Relaxed structures: ScSi on Si(111), with segregated P

The contact is strained to fit the semiconductor's face, in one or more orientations, and the learned potential PET-MAD chose the terminations. DFT then relaxed each cell, with the semiconductor's middle held.

A periodic cell with two interfaces (P4Sc30Si138), relaxed in r2SCAN:
172
Lattice="0 6.6622 0 -13.4625 -3.3311 0 0.7559 1.0684 37.8806" pbc="T T T"
Si -11.539 0 1.178
Si -7.693 0 1.178
Si -3.846 0 1.178
Si -9.616 3.331 1.178
Si -5.77 3.331 1.178
Si -1.923 3.331 1.178
Si 0 6.662 1.178
Si -11.539 -2.221 1.963
Si -9.616 1.11 1.963
Si -5.77 1.11 1.963
Si -1.923 1.11 1.963
Si -7.693 4.442 1.963
Si -3.846 4.441 1.963
Si 0 4.441 1.963
Si -11.539 -2.221 4.318
Si -9.616 1.11 4.318
Si -5.77 1.11 4.318
Si -1.923 1.11 4.318
Si -7.693 4.441 4.318
Si -3.846 4.441 4.318
Si 0 4.441 4.318
Si -9.616 -1.11 5.104
Si -5.77 -1.11 5.104
Si -11.539 2.221 5.104
Si -7.693 2.221 5.104
Si -3.846 2.221 5.104
Si 0 2.221 5.104
Si -1.923 5.552 5.104
Si -5.757 -1.111 7.446
Si -1.923 5.557 7.448
Si -9.625 -1.12 7.464
Si -11.535 2.213 7.473
Si -7.713 2.223 7.46
Si -3.845 2.231 7.46
Si 0.009 2.208 7.48
Si -7.689 -0.016 8.181
Si -3.841 0.013 8.223
Si -5.789 3.327 8.232
Si -1.911 3.34 8.232
Si -11.531 -0.005 8.292
Si -9.627 3.333 8.279
Si 0.003 6.631 8.253
Si -7.635 0.014 10.502
Si -3.837 0.094 10.57
Si -5.812 3.335 10.594
Si -1.864 3.375 10.591
Si -0.017 6.639 10.609
Si -11.549 0.016 10.682
Si -9.583 3.379 10.659
Si -3.842 4.486 11.273
Si -9.513 1.135 11.372
Si -1.885 1.188 11.401
Si -11.573 -2.246 11.471
Si -5.79 1.107 11.46
Si -7.695 4.543 11.52
Si 0.008 4.451 11.625
Si -12.863 -2.311 13.541
Si -8.447 1.052 13.481
Sc -6.16 3.123 13.518
P -3.92 4.812 13.496
Sc -11.07 -0.219 13.554
Sc -2.023 -0.128 13.711
Si -8.236 -1.379 13.985
Sc -1.278 3.094 14.007
Sc -10.156 3.215 14.019
Sc -5.628 -0.012 14.076
Si -12.778 2.014 14.12
P -3.731 1.859 14.422
Si -10.01 -1.155 15.954
Si -5.553 2.162 16.002
Si -1.001 5.466 15.967
Sc -8.157 0.981 16.115
Sc -3.647 4.209 16.059
Sc -12.576 -2.329 16.177
Sc -11.729 1.044 16.639
Sc -7.255 4.378 16.556
Sc -2.721 1.013 16.691
Si -5.362 -0.216 16.806
Si -9.86 3.193 16.78
Si -0.853 3.155 16.757
Si -7.084 0.004 18.499
Si -2.595 3.35 18.477
Si -11.547 3.345 18.556
Sc -9.691 -1.18 18.678
Sc -5.178 2.13 18.679
Sc -0.696 5.487 18.685
Sc -8.773 2.24 19.2
Sc 0.178 2.26 19.199
Sc -4.306 5.566 19.192
Si -6.916 4.376 19.322
Si -2.406 1.04 19.4
Si -11.38 1.055 19.379
Si -4.15 1.235 21.121
Si -8.604 4.528 21.098
Si 0.359 4.607 21.072
Sc -6.738 0.016 21.239
Sc -2.283 3.378 21.185
Sc -11.212 3.345 21.323
Sc -5.89 3.388 21.701
Sc -10.31 0.078 21.764
Sc -1.357 0.181 21.819
Si -12.914 -1.102 21.876
Si -8.458 2.214 21.925
Si -4.005 5.588 21.91
P -1.277 2.532 23.457
Sc -12.841 1.073 23.802
Si -5.692 5.708 23.755
Sc -3.727 1.295 23.873
Si -10.233 2.441 23.895
Sc -8.314 4.508 23.859
Sc -2.983 4.517 24.166
Sc -7.397 1.28 24.326
Si -5.605 3.372 24.338
Sc -12.312 -2.061 24.361
Si -10.021 0.011 24.399
P -1.089 6.241 24.384
Si -5.018 -0.053 26.255
Si -12.683 -0.041 26.419
Si -10.777 3.186 26.361
Si -6.9 3.311 26.409
Si -8.96 -0.069 26.51
Si -3.125 3.211 26.481
Si -1.168 6.573 26.606
Si -6.923 1.05 27.198
Si -8.89 4.35 27.223
Si -12.661 -2.268 27.286
Si -3.146 1.023 27.288
Si -1.173 4.303 27.311
Si -4.994 4.421 27.271
Si -10.839 1.053 27.378
Si -12.685 -2.261 29.648
Si -6.944 1.073 29.589
Si -3.101 1.057 29.647
Si -8.848 4.395 29.602
Si -5.016 4.429 29.627
Si -10.786 1.084 29.699
Si -1.171 4.383 29.658
Si -10.762 -1.155 30.421
Si -12.719 2.178 30.435
Si -8.85 2.186 30.417
Si -5.021 2.19 30.4
Si -1.167 2.165 30.42
Si -6.94 5.518 30.407
Si -3.089 5.503 30.432
Si -10.783 -1.152 32.777
Si -12.707 2.179 32.777
Si -8.86 2.179 32.777
Si -5.014 2.179 32.777
Si -1.167 2.179 32.777
Si -6.937 5.51 32.777
Si -3.09 5.51 32.777
Si -12.707 -0.042 33.562
Si -8.86 -0.042 33.562
Si -5.014 -0.042 33.562
Si -10.783 3.289 33.562
Si -6.937 3.289 33.562
Si -3.09 3.289 33.562
Si -1.167 6.62 33.562
Si -12.707 -0.042 35.918
Si -8.86 -0.042 35.918
Si -5.014 -0.042 35.918
Si -10.783 3.289 35.918
Si -6.937 3.289 35.918
Si -3.09 3.289 35.918
Si -1.167 6.62 35.918
Si -12.707 -2.263 36.703
Si -10.783 1.068 36.703
Si -6.937 1.068 36.703
Si -3.09 1.068 36.703
Si -8.86 4.399 36.703
Si -5.014 4.399 36.703
Si -1.167 4.399 36.703

A periodic cell with two interfaces (P4Sc40Si152), relaxed in r2SCAN:
196
Lattice="7.6929 0 0 0 13.3245 0 3.5707 4.8732 37.55" pbc="T T T"
Si 1.923 3.331 1.178
Si 5.77 3.331 1.178
Si 3.846 6.662 1.178
Si 7.693 6.662 1.178
Si 1.923 9.993 1.178
Si 5.77 9.993 1.178
Si 3.846 13.324 1.178
Si 7.693 13.324 1.178
Si 1.923 1.11 1.963
Si 5.77 1.11 1.963
Si 3.846 4.441 1.963
Si 7.693 4.441 1.963
Si 1.923 7.773 1.963
Si 5.77 7.773 1.963
Si 3.846 11.104 1.963
Si 7.693 11.104 1.963
Si 1.923 1.11 4.318
Si 5.77 1.11 4.318
Si 3.846 4.441 4.318
Si 7.693 4.441 4.318
Si 1.923 7.773 4.318
Si 5.77 7.773 4.318
Si 3.846 11.104 4.318
Si 7.693 11.104 4.318
Si 3.846 2.221 5.104
Si 7.693 2.221 5.104
Si 1.923 5.552 5.104
Si 5.77 5.552 5.104
Si 3.846 8.883 5.104
Si 7.693 8.883 5.104
Si 1.923 12.214 5.104
Si 5.77 12.214 5.104
Si 3.835 2.188 7.446
Si 7.707 2.217 7.422
Si 1.96 5.555 7.491
Si 5.798 5.601 7.467
Si 3.812 8.918 7.458
Si 7.681 8.885 7.46
Si 1.89 12.239 7.486
Si 5.724 12.2 7.465
Si 5.772 3.331 8.077
Si 1.931 3.303 8.25
Si 5.746 9.98 8.246
Si 7.622 13.341 8.233
Si 3.876 6.728 8.278
Si 7.747 6.683 8.282
Si 1.879 10.026 8.268
Si 3.825 13.316 8.318
Si 5.809 3.399 10.357
Si 1.851 3.293 10.617
Si 7.848 6.655 10.644
Si 5.731 9.949 10.6
Si 1.807 10.032 10.634
Si 7.534 13.37 10.594
Si 3.855 6.798 10.666
Si 3.806 13.302 10.726
Si 3.855 4.465 11.073
Si 7.649 4.426 11.395
Si 1.798 14.341 11.421
Si 5.953 7.755 11.488
Si 3.795 11.02 11.468
Si 7.526 11.177 11.463
Si 5.649 14.645 11.453
Si 1.944 7.884 11.684
Si 4.579 4.639 13.229
Sc 8.913 10.206 13.645
Sc 6.321 12.777 13.617
P 8.935 13.767 13.585
Si 5.718 2.494 13.666
Sc 2.749 2.58 13.747
Sc 4.081 7.602 13.738
Si 6.945 8.025 13.731
Si 4.082 10.802 13.807
Si 2.344 5.368 13.862
Sc 7.261 4.935 13.992
Sc 2.778 12.564 15.495
Si 4.648 14.677 15.474
Si 6.038 6.829 15.617
Sc 8.986 7.188 15.619
Si 3.018 9.414 15.551
Sc 5.931 9.826 15.589
P 7.681 11.853 15.616
Sc 7.599 15.125 15.576
Si 1.518 4.074 15.681
Sc 4.379 4.55 15.842
Sc 2.702 2.267 17.448
Si 5.613 2.654 17.38
Sc 7.264 4.968 17.436
Sc 4.146 7.663 17.437
Si 7.07 8.074 17.414
Sc 8.793 10.298 17.404
Si 4.007 10.739 17.373
Sc 5.802 12.915 17.351
Si 2.453 5.403 17.495
Si 8.692 13.38 17.462
Sc 4.407 4.457 19.228
Si 6.065 6.762 19.211
Sc 8.982 7.177 19.226
Si 3.011 9.452 19.223
Si 7.639 12.056 19.247
Sc 2.871 12.474 19.229
Si 4.613 14.693 19.221
Sc 7.493 15.129 19.228
Si 9.191 4.069 19.251
Sc 5.905 9.832 19.251
Sc 7.257 4.973 21.012
Si 2.486 5.364 21.023
Sc 4.164 7.658 21.046
Si 7.072 8.046 21.02
Sc 2.697 15.596 21.032
Sc 8.799 10.3 21.076
Si 4.004 10.705 21.058
Sc 5.738 12.945 21.071
Si 8.637 13.331 21.057
Si 5.583 15.999 21.057
Si 9.168 4.073 22.772
Sc 4.405 4.467 22.85
Si 6.096 6.769 22.81
Sc 8.995 7.166 22.818
Si 3.011 9.443 22.883
Sc 5.922 9.823 22.851
Si 7.625 12.068 22.899
Sc 2.865 12.466 22.912
Si 4.588 14.691 22.927
Sc 7.451 15.143 22.893
Sc 7.245 4.914 24.526
Sc 2.587 15.62 24.539
Si 2.461 5.351 24.607
Sc 4.203 7.626 24.6
Si 8.639 13.383 24.609
Si 7.16 8.095 24.682
Sc 8.782 10.334 24.784
Si 4.08 10.697 24.772
Sc 5.774 12.89 24.829
Si 5.513 16.003 24.784
Si 6.216 6.861 26.428
Si 9.221 4.177 26.455
Sc 9.082 7.116 26.529
Si 3.006 9.515 26.541
Sc 7.512 15.027 26.541
Sc 4.256 4.615 26.582
Sc 2.705 12.466 26.585
Sc 5.925 9.748 26.653
Si 4.643 14.64 26.75
P 7.619 12.052 26.828
Si 7.073 4.817 27.222
Si 10.15 15.414 27.204
Si 4.127 7.566 27.362
Si 9.366 8.174 29.13
Si 3.608 11.522 29.107
Si 5.48 14.858 29.137
Si 7.411 11.567 29.156
P 3.658 4.845 29.285
Si 5.332 8.192 29.345
Si 9.416 14.9 29.372
Si 7.464 4.9 29.472
Si 7.416 9.285 29.985
Si 5.477 12.639 30.044
Si 9.392 12.601 30.042
Si 9.462 6.007 30.103
Si 3.466 9.379 30.122
Si 3.658 16.029 30.132
Si 7.405 15.958 30.062
Si 5.471 5.975 30.156
Si 5.494 5.984 32.447
Si 9.34 5.984 32.447
Si 3.571 9.315 32.447
Si 7.417 9.315 32.447
Si 5.494 12.646 32.447
Si 9.34 12.646 32.447
Si 3.571 15.977 32.447
Si 7.417 15.977 32.447
Si 3.571 7.094 33.232
Si 7.417 7.094 33.232
Si 5.494 10.425 33.232
Si 9.34 10.425 33.232
Si 3.571 13.756 33.232
Si 7.417 13.756 33.232
Si 5.494 17.087 33.232
Si 9.34 17.087 33.232
Si 3.571 7.094 35.587
Si 7.417 7.094 35.587
Si 5.494 10.425 35.587
Si 9.34 10.425 35.587
Si 3.571 13.756 35.587
Si 7.417 13.756 35.587
Si 5.494 17.087 35.587
Si 9.34 17.087 35.587
Si 3.571 4.873 36.372
Si 7.417 4.873 36.372
Si 5.494 8.204 36.372
Si 9.34 8.204 36.372
Si 3.571 11.535 36.372
Si 7.417 11.535 36.372
Si 5.494 14.866 36.372
Si 9.34 14.866 36.372
